Relaxed point defects in LiSrP (P63/mmc)

Each is one defect in a periodic cell, named by the atoms that it adds and removes. Nearby atoms may have rearranged, and its site needn't be the most stable one. Unless it was free, the lattice is the bulk crystal's, which may come from another functional.

One interstitial P atom (Li16P17Sr16, charge +1, atomic moments summing to 0.9 μB), loosely relaxed in r2SCAN+rVV10:
49
Lattice="-6.5431 -3.7777 -8.0065 -6.5431 -3.7777 8.0065 -10.9052 3.7777 0" pbc="T T T"
Sr -6.529 -3.75 -7.964
P -13.082 -2.536 -5.954
Li -15.236 -1.281 -5.98
P -8.701 -2.548 -5.933
Li -10.934 -1.286 -5.925
Sr -17.446 -0.303 -4.056
Sr -10.914 -3.831 -3.967
Sr -13.135 -0.009 -3.964
P -6.504 -1.331 -2.998
P -13.069 -5.066 -1.98
Li -21.784 -2.56 -1.954
Li -17.43 -2.635 -1.968
Li -13.074 -2.533 -2.002
Li -8.669 -2.528 -1.973
Li -4.431 -2.505 -1.964
P -19.597 -1.308 -1.979
P -15.288 -1.297 -1.977
P -10.896 -1.268 -1.978
P -2.209 -1.267 -1.973
Li -10.962 1.273 -1.999
P -6.563 -1.257 -0.948
Sr -19.628 -3.876 0.005
Sr -15.2 -3.837 0.041
Sr -10.922 -3.819 0.009
Sr -13.125 -0.025 0.001
Sr -17.449 -0.272 0.095
Sr -8.953 0.097 0.098
Sr -4.148 0.092 0.131
Li -6.524 -1.275 1.774
P -21.789 -2.567 1.994
P -17.466 -2.57 2.026
P -13.083 -2.549 2.026
P -8.702 -2.543 1.975
Li -19.631 -1.331 1.965
Li -15.245 -1.289 2.028
Li -10.935 -1.295 2.004
P -15.257 1.214 2.021
P -10.939 1.2 2.026
Li -13.099 2.45 2.046
Li -13.056 -5.074 2.269
Sr -10.681 -3.7 3.916
Sr -15.463 -3.709 3.955
Sr -6.526 -3.75 4.007
Sr -13.092 -0.082 4.048
Sr -8.656 -0.06 4.005
Li -13.074 -2.647 6.013
Li -8.682 -2.534 6.029
P -15.276 -1.317 6.024
P -10.89 -1.341 6.023

One interstitial P atom (Li16P17Sr16, charge +3), relaxed in r2SCAN+rVV10:
49
Lattice="-6.5431 -3.7777 -8.0065 -6.5431 -3.7777 8.0065 -10.9052 3.7777 0" pbc="T T T"
Li -15.269 -1.317 -6.44
P -13.092 -2.534 -6.101
Li -10.94 -1.243 -6.066
P -8.77 -2.512 -5.905
Sr -15.26 -3.716 -4.078
Sr -17.297 0.045 -4.061
Sr -10.989 -3.571 -4.031
Sr -13.077 -0.163 -3.977
Li -21.542 -2.388 -2.768
Li -8.631 -2.508 -2.251
P -19.458 -1.194 -2.285
Li -17.361 -2.489 -2.208
P -13.185 2.438 -2.146
P -10.863 -1.247 -1.977
P -6.533 -1.211 -1.958
Li -15.277 1.236 -1.972
Li -10.961 1.233 -2.023
P -15.199 -1.309 -1.95
Li -13.003 -2.527 -1.574
P -12.923 -5.325 -1.541
P -22.194 -2.75 -0.554
Sr -10.582 -3.707 -0.081
Sr -19.401 -3.568 -0.075
Sr -15.372 -3.761 0.045
Sr -8.746 -0.136 0.025
Sr -17.446 -0.024 -0.01
Sr -4.357 -0.071 0.087
Sr -13.133 0.022 0.104
Sr -11.532 3.402 0.185
Li -13.108 -5.044 1.592
P -21.908 -2.601 1.687
P -13.083 -2.549 1.927
Li -10.889 -1.326 1.932
Li -15.28 -1.251 2.016
Li -6.523 -1.306 1.997
P -17.448 -2.512 2.099
P -8.698 -2.544 2.098
P -10.895 1.191 2.088
Li -19.637 -1.281 2.22
P -15.261 1.245 2.272
Li -13.13 2.485 2.701
Sr -15.185 -3.838 3.927
Sr -11.024 -3.705 4.037
Sr -12.916 -0.179 3.975
Sr -17.5 -0.057 4.033
Li -8.757 -2.583 5.972
P -10.849 -1.26 6.033
Li -13.042 -2.466 6.415
P -15.422 -0.991 6.437

One interstitial P atom (Li16P17Sr16, charge -3), loosely relaxed in r2SCAN+rVV10:
49
Lattice="-6.5431 -3.7777 -8.0065 -6.5431 -3.7777 8.0065 -10.9052 3.7777 0" pbc="T T T"
P -13.077 -2.498 -6.065
Li -10.895 -1.288 -6.097
P -8.694 -2.558 -6.037
Li -15.28 -0.961 -6.043
P -15.263 1.217 -4.851
Sr -10.899 -3.839 -4.056
Sr -15.278 -3.699 -4.078
Sr -8.64 -0.087 -4.077
Sr -17.552 -0.075 -3.921
Sr -12.963 -0.086 -3.932
P -13.133 -5.03 -2.233
Li -15.289 1.213 -2.241
P -19.619 -1.268 -2.107
P -10.874 -1.261 -2.055
Li -10.87 1.244 -2.12
Li -13.108 -2.552 -2.049
Li -17.409 -2.536 -1.981
Li -8.704 -2.511 -1.965
P -13.073 2.503 -1.981
P -15.267 -1.332 -1.856
P -6.586 -1.248 -1.863
Li -21.841 -2.545 -1.849
Sr -19.532 -3.854 -0.159
Sr -10.908 -3.661 -0.15
Sr -4.352 -0.055 -0.05
Sr -15.184 -3.852 -0.013
Sr -17.481 -0.05 0.009
Sr -13.108 0.001 -0.035
Sr -8.745 0.084 -0.01
P -21.822 -2.527 0.756
Li -6.571 -1.259 1.934
P -10.907 1.273 1.947
Li -12.816 -5.229 1.953
P -17.457 -2.57 1.964
P -13.052 -2.554 1.976
P -8.758 -2.531 1.951
Li -19.892 -1.428 1.954
Li -15.265 -1.311 1.99
Li -10.911 -1.269 2.009
P -15.269 1.238 1.956
Li -13.066 2.508 1.955
Sr -17.494 -0.03 3.91
Sr -13.107 0.007 3.969
Sr -10.906 -3.691 4.068
P -15.26 -1.332 5.781
Li -8.704 -2.504 5.898
Li -13.109 -2.553 5.959
P -10.875 -1.262 5.965
Sr -17.542 -0.085 7.837

One interstitial P atom (Li16P17Sr16, charge +2, atomic moments summing to 0.5 μB), loosely relaxed in r2SCAN+rVV10:
49
Lattice="-6.5431 -3.7777 -8.0065 -6.5431 -3.7777 8.0065 -10.9052 3.7777 0" pbc="T T T"
Li -15.282 -1.268 -6.386
P -13.092 -2.521 -6.091
Li -10.938 -1.233 -6.063
P -8.768 -2.509 -5.899
Sr -15.234 -3.727 -4.051
Sr -10.997 -3.591 -4.024
Sr -13.104 -0.134 -3.988
Sr -17.296 0.058 -4.03
Li -21.549 -2.387 -2.636
P -19.468 -1.195 -2.269
Li -17.371 -2.497 -2.201
Li -8.641 -2.509 -2.219
P -13.174 2.443 -2.16
Li -10.939 1.223 -2.073
P -15.205 -1.302 -1.953
P -10.87 -1.255 -1.977
Li -15.272 1.236 -1.972
P -6.533 -1.222 -1.943
P -12.974 -5.233 -1.679
Li -13.017 -2.544 -1.641
P -22.308 -2.808 -0.48
Sr -10.607 -3.749 -0.073
Sr -19.455 -3.572 -0.072
Sr -15.353 -3.774 0.025
Sr -8.744 -0.112 0.01
Sr -17.439 -0.027 -0.011
Sr -4.363 -0.055 0.057
Sr -13.123 0.003 0.078
Sr -11.57 3.376 0.161
Li -13.078 -5.079 1.623
P -13.076 -2.562 1.935
P -21.805 -2.532 1.885
Li -15.271 -1.258 2.004
Li -10.878 -1.327 1.954
Li -6.522 -1.298 1.975
P -17.433 -2.508 2.09
P -8.689 -2.533 2.095
P -10.891 1.194 2.103
Li -19.596 -1.257 2.247
P -15.251 1.251 2.216
Li -13.128 2.484 2.701
Sr -15.187 -3.824 3.952
Sr -11.013 -3.75 4.026
Sr -12.945 -0.181 3.988
Sr -17.454 -0.032 4.051
Li -8.753 -2.56 5.931
P -10.867 -1.265 6.027
Li -13.063 -2.471 6.338
P -15.364 -1.073 6.291

One interstitial P atom (Li16P17Sr16, charge +4, atomic moments summing to 0.5 μB), loosely relaxed in r2SCAN+rVV10:
49
Lattice="-6.5431 -3.7777 -8.0065 -6.5431 -3.7777 8.0065 -10.9052 3.7777 0" pbc="T T T"
Li -15.257 -1.33 -6.437
P -13.085 -2.532 -6.109
Li -10.916 -1.25 -6.058
P -8.755 -2.52 -5.889
Sr -15.255 -3.703 -4.071
Sr -10.991 -3.552 -4.039
Sr -13.061 -0.163 -3.966
Sr -17.31 0.047 -4.049
Li -21.581 -2.397 -2.88
Li -17.374 -2.493 -2.209
Li -8.644 -2.511 -2.225
P -19.518 -1.224 -2.229
P -13.174 2.443 -2.145
P -15.212 -1.299 -1.962
P -10.86 -1.237 -1.976
P -6.535 -1.223 -1.966
Li -15.272 1.237 -1.979
Li -10.972 1.23 -2.029
P -12.878 -5.322 -1.554
Li -13.018 -2.489 -1.577
P -22.222 -2.772 -0.609
Sr -15.371 -3.74 0.046
Sr -19.342 -3.627 -0.047
Sr -10.612 -3.633 -0.049
Sr -8.731 -0.145 0.034
Sr -17.439 -0.021 0.007
Sr -4.346 -0.088 0.095
Sr -13.145 0.034 0.115
Sr -11.553 3.388 0.202
Li -13.112 -5.033 1.577
P -21.911 -2.606 1.56
P -13.074 -2.546 1.918
Li -15.279 -1.254 2.03
Li -10.881 -1.301 1.959
Li -6.521 -1.303 2.014
P -17.45 -2.518 2.104
P -8.705 -2.547 2.102
P -10.893 1.208 2.114
Li -19.632 -1.277 2.199
P -15.267 1.238 2.303
Li -13.139 2.475 2.701
Sr -15.17 -3.846 3.929
Sr -12.92 -0.2 3.981
Sr -17.526 -0.068 4.013
Sr -11.02 -3.692 4.052
Li -8.76 -2.591 5.979
P -10.84 -1.262 6.043
Li -13.019 -2.495 6.426
P -15.4 -0.957 6.427

One interstitial Sr atom (Li16P16Sr17, charge +2), loosely relaxed in r2SCAN+rVV10:
49
Lattice="-6.5431 -3.7777 -8.0065 -6.5431 -3.7777 8.0065 -10.9052 3.7777 0" pbc="T T T"
P -13.082 -2.524 -5.976
Li -15.263 -1.262 -6.035
P -8.733 -2.535 -5.925
Li -10.835 -1.255 -5.88
Sr -15.265 -3.752 -3.973
Sr -10.954 -3.54 -3.962
Sr -13.116 0.011 -3.958
Sr -8.668 -0.047 -3.977
Sr -17.381 0.021 -3.948
P -19.64 -1.297 -2.169
P -13.113 -5.029 -2.122
Li -17.425 -2.515 -2.018
Li -13.118 -2.482 -1.98
Li -8.695 -2.54 -2.004
P -15.271 -1.263 -1.951
P -6.531 -1.289 -1.951
P -10.909 -1.218 -1.978
Li -10.899 1.239 -1.994
P -13.132 2.473 -1.962
Li -15.276 1.235 -1.942
Sr -21.842 -2.575 -0.842
Sr -15.231 -3.761 0.03
Sr -17.413 -0.002 0.046
Sr -8.689 -0.003 0.022
Sr -19.272 -3.993 0.1
Sr -10.922 -3.417 0.091
Sr -4.368 -0.073 0.09
Sr -13.139 0.005 0.092
Sr -11.306 3.532 0.197
Li -19.67 -1.296 1.859
Li -13.07 -5.066 1.966
P -21.809 -2.534 2.039
P -17.442 -2.544 2.013
P -13.062 -2.532 2.034
P -8.726 -2.525 2.005
Li -10.851 -1.23 2.106
P -15.285 1.232 2.123
P -10.899 1.232 2.08
Li -15.274 -1.264 2.214
Li -6.537 -1.287 2.177
Li -13.158 2.458 2.496
Sr -10.903 -3.834 4.045
Sr -17.679 -0.151 3.987
Sr -12.89 -0.19 4.049
Li -15.268 1.246 4.527
P -15.255 -1.316 5.857
Li -13.056 -2.588 6.036
Li -8.722 -2.534 6.024
P -10.847 -1.315 6.037

One interstitial Sr atom (Li16P16Sr17, charge +1, atomic moments summing to 0.3 μB), relaxed in r2SCAN+rVV10:
49
Lattice="-6.5431 -3.7777 -8.0065 -6.5431 -3.7777 8.0065 -10.9052 3.7777 0" pbc="T T T"
P -13.07 -2.515 -5.993
Li -15.253 -1.258 -6.028
P -8.735 -2.534 -5.897
Li -10.834 -1.251 -5.909
Sr -15.271 -3.748 -4
Sr -10.961 -3.549 -3.974
Sr -8.661 -0.034 -3.976
Sr -17.383 0.031 -3.944
Sr -13.095 0.002 -3.948
P -13.112 -5.043 -2.312
P -19.654 -1.304 -2.142
Li -17.414 -2.518 -2.001
Li -13.121 -2.496 -2.008
Li -8.707 -2.534 -1.994
P -10.92 -1.221 -1.964
Li -10.897 1.244 -1.968
P -15.267 -1.268 -1.938
P -6.536 -1.288 -1.928
Li -15.275 1.235 -1.944
P -13.129 2.481 -1.95
Sr -11.027 -6.304 -0.81
Sr -15.149 -3.827 0.018
Sr -8.694 -0.004 0.03
Sr -19.309 -3.964 0.084
Sr -10.962 -3.429 0.103
Sr -4.366 -0.071 0.099
Sr -17.429 -0.013 0.052
Sr -13.122 0.014 0.095
Sr -0.406 -0.199 0.206
Li -13.027 -5.084 1.887
Li -19.669 -1.308 1.879
P -17.427 -2.549 2.015
P -8.737 -2.538 1.997
P -21.766 -2.558 2.097
P -13.059 -2.531 2.076
Li -10.857 -1.232 2.101
P -15.278 1.222 2.119
P -10.898 1.242 2.069
Li -15.266 -1.273 2.187
Li -6.537 -1.294 2.233
Li -13.154 2.457 2.49
Sr -10.914 -3.847 4.036
Sr -17.67 -0.143 3.989
Sr -12.894 -0.17 4.059
Li -15.264 1.239 4.544
P -15.259 -1.289 5.898
Li -13.061 -2.585 6.036
Li -8.727 -2.533 5.987
P -10.855 -1.314 6.042

P in place of one Li atom (Li15P17Sr16, charge +4), relaxed in r2SCAN+rVV10:
48
Lattice="-6.5431 -3.7777 -8.0065 -6.5431 -3.7777 8.0065 -10.9052 3.7777 0" pbc="T T T"
P -13.035 -2.464 -6.009
P -8.393 -2.325 -6.008
Li -15.327 -1.305 -5.998
Li -10.875 -1.181 -5.99
Sr -10.985 -3.818 -3.953
Sr -13.011 -0.022 -3.952
Sr -17.455 -0.06 -3.863
Sr -8.752 0.048 -3.859
Li -21.811 -2.527 -2.052
Li -13.099 -2.516 -2.057
P -13.085 -5.038 -2.009
P -8.73 -5.028 -2.012
Li -17.434 -2.509 -2.01
Li -8.711 -2.5 -1.955
P -10.916 -1.267 -2.016
P -6.545 -1.253 -1.999
P -2.195 -1.258 -1.996
P -15.246 -1.244 -2.007
Li -15.273 1.251 -1.951
Li -10.893 1.271 -2.008
Sr -19.555 -3.816 -0.065
Sr -10.854 -3.755 -0.13
Sr -15.327 -3.749 -0.146
Sr -4.437 -0.043 -0.058
Sr -13.069 0.082 -0.06
Sr -6.558 -3.766 0.019
Sr -8.724 0.001 0.019
P -11.237 -6.12 1.991
P -13.087 -5.034 2.005
Li -8.745 -4.969 2.002
P -13.1 -2.888 2.003
P -17.492 -2.516 1.991
P -8.746 -2.527 1.999
Li -15.342 -1.281 1.985
Li -10.86 -1.305 1.999
Li -6.554 -1.262 1.993
P -10.929 1.225 2.007
P -15.199 1.28 1.995
Li -13.009 2.508 1.984
Sr -6.544 -3.77 3.976
Sr -8.719 -0.014 3.975
Sr -10.863 -3.741 4.128
Sr -13.089 0.085 4.062
Li -8.704 -2.51 5.952
P -10.902 -1.263 6.005
P -15.257 -1.249 6.003
Li -13.097 -2.509 6.055
Sr -17.426 -0.042 7.857

P in place of one Li atom (Li15P17Sr16, charge -2), loosely relaxed in r2SCAN+rVV10:
48
Lattice="-6.5431 -3.7777 -8.0065 -6.5431 -3.7777 8.0065 -10.9052 3.7777 0" pbc="T T T"
P -8.986 -2.732 -6.004
P -13.074 -2.55 -6.01
Li -10.952 -1.269 -6.003
Li -15.195 -1.238 -6.031
Sr -6.538 -3.605 -4.122
Sr -10.904 -3.813 -3.976
Sr -15.254 -3.744 -4.039
Sr -13.032 0.011 -4.006
Sr -8.676 -0.038 -4.026
P -13.092 -5.044 -2.144
Li -17.419 -2.476 -2.08
P -8.719 -5.035 -1.984
Li -21.783 -2.526 -1.989
Li -13.069 -2.508 -2.031
P -10.89 -1.259 -1.982
P -15.254 -1.247 -2.038
P -2.171 -1.245 -2.033
Li -15.247 1.262 -2.023
Li -8.764 -2.553 -1.855
P -6.549 -1.264 -1.906
Li -10.871 1.307 -1.928
Sr -4.375 -0.008 -0.059
Sr -19.565 -3.76 -0.018
Sr -15.206 -3.797 0
Sr -17.416 -0.021 -0.015
Sr -13.067 0.013 -0.028
Sr -8.697 0.027 0.002
Sr -13.098 -7.379 0.075
Sr -11.116 -3.885 0.143
P -13.739 -5.211 1.992
P -21.479 -2.62 1.987
P -17.344 -2.532 1.992
P -8.705 -2.523 1.99
P -12.971 -2.196 1.985
Li -19.516 -1.251 1.984
Li -6.53 -1.276 1.994
Li -15.207 -1.243 1.996
Li -10.816 -1.159 1.98
P -15.279 1.248 1.975
P -10.842 1.356 1.963
Li -13.09 2.416 1.96
Sr -11.113 -3.909 3.818
Sr -17.409 -0.026 3.99
Sr -13.046 0.027 3.986
Li -8.771 -2.543 5.808
P -10.9 -1.259 5.943
Li -13.071 -2.498 5.971
P -15.233 -1.238 6.002

P in place of one Li atom (Li15P17Sr16, charge +3, atomic moments summing to 0.4 μB), relaxed in r2SCAN+rVV10:
48
Lattice="-6.5431 -3.7777 -8.0065 -6.5431 -3.7777 8.0065 -10.9052 3.7777 0" pbc="T T T"
P -13.042 -2.458 -6.005
P -8.444 -2.36 -5.965
Li -15.334 -1.276 -6.034
Li -10.87 -1.18 -6.015
Sr -10.937 -3.795 -3.975
Sr -13.026 -0.008 -3.959
Sr -17.45 -0.022 -3.884
Sr -8.729 0.008 -3.882
P -13.083 -5.038 -2.091
Li -21.808 -2.532 -2.09
Li -13.097 -2.511 -2.103
P -8.729 -5.034 -2.005
Li -17.433 -2.501 -1.984
P -15.253 -1.25 -2.003
P -10.913 -1.269 -2.01
P -6.541 -1.256 -1.968
P -2.191 -1.259 -2.005
Li -15.27 1.25 -1.958
Li -10.888 1.264 -1.998
Li -8.711 -2.51 -1.947
Sr -15.284 -3.773 -0.158
Sr -19.573 -3.81 -0.074
Sr -10.891 -3.771 -0.137
Sr -4.413 -0.025 -0.059
Sr -13.072 0.058 -0.068
Sr -6.548 -3.764 0.016
Sr -8.716 -0.008 0.01
P -13.093 -5.041 1.815
P -11.188 -6.151 2.026
Li -8.763 -4.98 1.972
P -13.099 -2.845 2.045
P -17.486 -2.516 1.974
P -8.746 -2.53 1.997
Li -15.314 -1.307 1.977
Li -10.872 -1.322 1.984
Li -6.543 -1.258 2.022
P -10.923 1.224 1.985
P -15.193 1.275 1.994
Li -13 2.513 1.965
Sr -17.449 -0.018 3.961
Sr -8.741 0.004 3.963
Sr -10.9 -3.777 4.099
Sr -13.072 0.074 4.051
Li -8.719 -2.516 5.879
Li -13.096 -2.51 6.021
P -15.258 -1.252 5.996
P -10.904 -1.262 5.997
Sr -17.445 -0.005 7.844

P in place of one Li atom (Li15P17Sr16, charge +1, atomic moments summing to 0.5 μB), relaxed in r2SCAN+rVV10:
48
Lattice="-6.5431 -3.7777 -8.0065 -6.5431 -3.7777 8.0065 -10.9052 3.7777 0" pbc="T T T"
P -13.058 -2.47 -6.01
P -8.652 -2.476 -6.002
Li -15.314 -1.257 -6.047
Li -10.884 -1.199 -6.023
Sr -10.896 -3.78 -3.999
Sr -13.053 0.008 -3.978
Sr -6.54 -3.707 -3.942
Sr -8.677 -0.048 -3.936
P -13.085 -5.04 -2.15
Li -21.802 -2.53 -2.083
Li -13.089 -2.508 -2.129
P -8.726 -5.037 -2.001
Li -17.42 -2.501 -1.996
P -15.261 -1.258 -2.008
P -10.909 -1.265 -2.002
P -2.186 -1.256 -2.009
Li -10.883 1.272 -1.998
Li -8.738 -2.531 -1.884
P -6.544 -1.257 -1.908
Li -15.26 1.25 -1.928
Sr -19.587 -3.782 -0.057
Sr -15.191 -3.816 -0.099
Sr -10.987 -3.819 -0.075
Sr -13.07 0.023 -0.054
Sr -17.446 -0.013 0.02
Sr -8.73 0.003 0.014
Sr -4.372 0.004 -0.038
P -13.091 -5.038 1.921
P -10.98 -6.261 1.989
Li -8.753 -4.996 1.972
P -13.097 -2.607 2.024
P -17.463 -2.521 1.986
P -8.747 -2.531 1.989
Li -15.29 -1.301 1.995
Li -10.886 -1.307 1.981
Li -6.541 -1.258 2.017
P -10.917 1.248 1.974
P -15.211 1.261 1.976
Li -13.026 2.509 1.972
Sr -10.974 -3.826 4.039
Sr -17.447 -0.024 3.956
Sr -13.062 0.045 4.031
Sr -8.75 0.018 3.952
Li -8.743 -2.525 5.835
Li -13.092 -2.503 6.031
P -10.902 -1.259 5.993
P -15.255 -1.248 5.998
Sr -6.561 -3.695 7.906

P in place of one Li atom (Li15P17Sr16, charge -1, atomic moments summing to 0.5 μB), loosely relaxed in r2SCAN+rVV10:
48
Lattice="-6.5431 -3.7777 -8.0065 -6.5431 -3.7777 8.0065 -10.9052 3.7777 0" pbc="T T T"
P -8.895 -2.615 -6.019
P -13.059 -2.529 -6.01
Li -15.216 -1.253 -6.033
Li -10.942 -1.227 -6.009
Sr -10.907 -3.793 -3.981
Sr -6.519 -3.669 -4.038
Sr -13.049 0.009 -4.004
Sr -8.649 -0.036 -4.013
P -13.092 -5.043 -2.138
Li -13.076 -2.504 -2.062
P -8.721 -5.032 -1.998
Li -21.785 -2.522 -2.032
Li -17.419 -2.496 -2.034
P -15.258 -1.253 -2.022
P -10.895 -1.261 -1.996
P -2.176 -1.249 -2.03
Li -15.247 1.26 -1.977
Li -10.876 1.281 -1.992
Li -8.762 -2.547 -1.856
P -6.55 -1.261 -1.904
Sr -4.376 0.002 -0.055
Sr -13.076 -7.446 -0.005
Sr -19.575 -3.763 -0.028
Sr -15.183 -3.802 -0.016
Sr -17.429 -0.018 -0.002
Sr -13.067 0.023 -0.031
Sr -8.718 0.021 0.002
Sr -11.094 -3.881 0.094
P -13.519 -5.241 1.988
P -21.559 -2.614 1.982
P -17.37 -2.52 1.994
P -8.726 -2.522 1.987
P -4.355 -2.498 1.975
P -13.045 -2.273 1.989
Li -6.537 -1.263 1.99
Li -19.557 -1.245 1.984
Li -15.238 -1.226 1.996
Li -10.856 -1.209 1.984
P -10.868 1.325 1.974
Li -13.073 2.469 1.97
Sr -11.085 -3.895 3.875
Sr -17.427 -0.016 3.975
Sr -13.051 0.036 3.997
Sr -8.726 0.024 3.967
Li -8.768 -2.54 5.823
Li -13.076 -2.496 6
P -10.901 -1.26 5.96
P -15.243 -1.245 5.991

P in place of one Sr atom (Li16P17Sr15, charge +3), loosely relaxed in r2SCAN+rVV10:
48
Lattice="-6.5431 -3.7777 -8.0065 -6.5431 -3.7777 8.0065 -10.9052 3.7777 0" pbc="T T T"
Li -15.287 -1.101 -6.544
P -8.801 -2.48 -6.138
P -13.187 -2.492 -6.025
Li -10.932 -1.275 -5.615
Sr -6.464 -3.608 -4.171
Sr -13.294 -0.132 -4.099
Sr -15.164 -3.85 -3.851
Sr -10.849 -3.926 -3.941
Li -10.857 1.05 -2.819
P -10.85 -1.31 -2.173
Li -8.696 -2.583 -2.095
Li -13.033 -2.513 -2.065
Li -17.453 -2.445 -2.065
P -15.299 -1.207 -2.012
P -6.492 -1.221 -1.997
P -19.626 -1.294 -1.936
P -13.097 -4.945 -1.818
Li -4.379 -2.491 -1.723
P -12.722 2.442 -1.674
Li -11.194 -6.37 -1.17
P -10.925 2.36 -0.511
Sr -13.116 -0.171 -0.059
Sr -8.718 -0.191 -0.071
Sr -6.571 -3.774 0.057
Sr -19.387 -3.651 0.148
Sr -15.291 -3.655 0.089
Sr -10.89 -3.65 0.063
Sr -4.534 0.19 0.087
Li -13.066 -5.911 0.91
P -10.926 1.49 1.448
Li -2.213 -1.104 1.522
P -10.808 -6.204 1.942
P -4.369 -2.47 1.93
Li -6.555 -1.199 1.96
Li -8.691 -4.968 2.117
P -8.732 -2.439 2.082
P -13.065 -2.284 2.098
Li -15.306 -1.176 2.099
Li -10.883 -1.192 2.112
P -17.425 -2.448 2.345
Sr -15.019 -3.966 3.806
Sr -11.008 -3.682 3.953
Sr -13.208 0.199 4.024
Sr -6.554 -3.525 4.112
P -10.984 -1.189 5.957
Li -13.127 -2.466 6.088
P -15.632 -1.305 6.385
Li -8.382 -2.638 6.853

P in place of one Sr atom (Li16P17Sr15, charge -5), relaxed in r2SCAN+rVV10:
48
Lattice="-6.5431 -3.7777 -8.0065 -6.5431 -3.7777 8.0065 -10.9052 3.7777 0" pbc="T T T"
Li -15.781 -1.036 -6.33
P -13.105 -2.474 -6.14
P -8.852 -2.44 -5.868
Li -10.949 -1.216 -5.945
Sr -13.231 -0.127 -4.097
Sr -6.557 -3.608 -3.982
Sr -15.135 -3.893 -3.894
Sr -10.869 -3.84 -3.934
P -2.361 -1.326 -2.682
Li -17.387 -2.487 -2.391
P -10.897 -1.189 -2.084
Li -10.949 1.478 -2.122
P -8.637 -4.888 -1.952
Li -4.374 -2.48 -2.037
P -13.044 -4.981 -1.906
Li -8.727 -2.389 -1.881
P -15.225 -1.204 -1.906
P -6.528 -1.194 -1.926
Li -13.04 -2.444 -1.743
Li -22.624 -3.312 -1.043
Sr -12.957 0.259 -0.065
Sr -15.258 -3.794 0.011
Sr -19.585 -3.624 -0.039
Sr -17.451 -0.036 -0.007
Sr -4.238 0.095 -0.039
Sr -8.963 0.313 -0.025
P -11.063 2.665 -0.046
Sr -10.885 -3.809 0.051
Li -13.174 -6.372 0.944
Li -6.568 -1.159 1.704
P -13.04 -2.328 1.807
Li -12.693 2.685 1.794
P -10.842 -6.215 1.92
P -8.708 -2.424 1.924
P -4.344 -2.41 1.89
P -17.414 -2.463 1.969
Li -15.2 -1.168 1.961
Li -10.905 -1.143 2.137
Li -8.722 -4.989 2.426
P -10.833 1.204 2.82
Sr -15.151 -3.751 3.893
Sr -11.052 -3.677 3.922
Sr -6.456 -3.662 4.007
Sr -13.188 0.172 4.047
P -15.106 -1.355 5.607
Li -13.045 -2.467 6.081
P -10.927 -1.221 6.116
Li -7.927 -3.269 6.661

P in place of one Sr atom (Li16P17Sr15, charge +2, atomic moments summing to 0.5 μB), loosely relaxed in r2SCAN+rVV10:
48
Lattice="-6.5431 -3.7777 -8.0065 -6.5431 -3.7777 8.0065 -10.9052 3.7777 0" pbc="T T T"
Li -15.298 -1.111 -6.426
P -8.812 -2.482 -6.059
P -13.161 -2.493 -6.014
Li -10.927 -1.251 -5.743
Sr -6.487 -3.602 -4.159
Sr -13.226 -0.103 -4.059
Sr -10.858 -3.877 -3.957
Sr -15.191 -3.801 -3.907
Li -10.872 1.078 -2.539
P -10.87 -1.315 -2.087
Li -8.713 -2.58 -2.029
Li -17.435 -2.459 -2.002
Li -13.06 -2.513 -2.042
P -15.29 -1.221 -2.003
P -6.499 -1.225 -1.973
P -13.109 -4.96 -1.879
P -19.641 -1.296 -1.928
Li -4.362 -2.502 -1.807
P -12.754 2.478 -1.655
Li -11.095 -6.336 -1.451
P -10.899 2.636 -0.374
Sr -6.555 -3.776 0.049
Sr -13.094 -0.118 -0.043
Sr -8.734 -0.14 -0.046
Sr -19.451 -3.673 0.126
Sr -15.229 -3.693 0.123
Sr -10.95 -3.715 0.1
Sr -4.494 0.147 0.085
Li -13.087 -6.269 0.705
Li -2.164 -1.095 1.549
P -10.912 1.422 1.559
P -10.812 -6.216 2.01
P -4.363 -2.47 1.962
Li -10.878 -1.189 2.024
Li -6.554 -1.211 1.974
Li -8.69 -4.976 2.101
P -8.733 -2.462 2.071
P -13.076 -2.287 2.114
Li -15.289 -1.173 2.093
P -17.421 -2.457 2.276
Sr -15.073 -3.924 3.869
Sr -11.028 -3.687 3.949
Sr -13.123 0.219 3.981
Sr -6.549 -3.586 4.093
P -10.947 -1.208 5.987
Li -13.142 -2.457 6.104
P -15.574 -1.3 6.371
Li -8.582 -2.544 6.519

P in place of one Sr atom (Li16P17Sr15, charge -4, atomic moments summing to 0.4 μB), relaxed in r2SCAN+rVV10:
48
Lattice="-6.5431 -3.7777 -8.0065 -6.5431 -3.7777 8.0065 -10.9052 3.7777 0" pbc="T T T"
Li -15.501 -1.095 -6.253
P -13.145 -2.455 -6.111
P -8.869 -2.445 -5.962
Li -10.969 -1.214 -5.958
Sr -13.155 -0.063 -4.071
Sr -6.551 -3.627 -4.048
Sr -15.203 -3.85 -3.906
Sr -10.876 -3.852 -3.941
P -2.338 -1.289 -2.529
Li -17.411 -2.442 -2.218
Li -4.381 -2.483 -2.063
P -10.9 -1.211 -2.081
P -8.627 -4.882 -1.989
P -15.237 -1.217 -1.98
P -6.536 -1.183 -1.997
Li -10.928 1.485 -2.007
P -13.075 -5.037 -1.859
Li -8.719 -2.404 -1.948
Li -13.055 -2.468 -1.78
Li -22.623 -3.368 -0.952
Sr -19.59 -3.622 -0.071
Sr -4.339 0.122 -0.098
Sr -12.989 0.222 -0.057
Sr -8.882 0.24 -0.06
Sr -15.273 -3.786 0.009
Sr -10.877 -3.816 0.017
Sr -6.539 -3.771 -0.016
P -10.967 2.5 0.233
Li -13.132 -6.287 1.007
P -13.054 -2.346 1.822
Li -6.568 -1.151 1.782
Li -1.969 -1.083 1.776
P -10.818 -6.21 1.934
P -8.71 -2.418 1.931
P -4.345 -2.385 1.866
P -17.42 -2.454 1.959
Li -15.215 -1.155 2.023
Li -10.912 -1.176 2.057
Li -8.69 -4.973 2.328
P -10.862 1.243 2.494
Sr -15.166 -3.755 3.866
Sr -11.008 -3.677 3.912
Sr -6.485 -3.63 4.03
Sr -13.164 0.184 4.026
P -15.138 -1.321 5.605
Li -13.073 -2.442 5.973
P -10.968 -1.173 6.034
Li -7.906 -3.326 6.881
